Relaxed surfaces of Mo2SeS3 (Pnma)

Miller indices refer to the conventional cell with roughly a = 11.1 Å, b = 3.2 Å, c = 13.3 Å. A slab's termination, or an adsorbate's site, needn't be the most stable one. Unless it was free, the lattice is the bulk crystal's, which may come from another functional.

A (001) slab (8 Mo, 12 S and 4 Se atoms), relaxed in r2SCAN:
24
Lattice="3.2177 0 0 0 11.1312 0 0 0 24.6852" pbc="T T F"
Se 2.413 8.784 7.288
S 0.804 0.474 7.482
S 0.804 5.955 7.499
S 2.413 3.215 7.56
Mo 0.804 7.837 8.993
Mo 2.413 10.653 9.003
Mo 0.804 2.272 9.078
Mo 2.413 5.084 9.068
S 2.413 8.782 10.51
S 0.804 0.391 10.573
S 0.804 6.036 10.589
Se 2.413 3.217 10.784
Se 0.804 7.914 13.901
S 2.413 5.095 14.096
S 2.413 10.74 14.112
S 0.804 2.349 14.175
Mo 0.804 6.047 15.618
Mo 2.413 8.859 15.607
Mo 0.804 0.478 15.682
Mo 2.413 3.295 15.692
S 0.804 7.917 17.125
S 2.413 5.177 17.186
S 2.413 10.658 17.203
Se 0.804 2.348 17.397
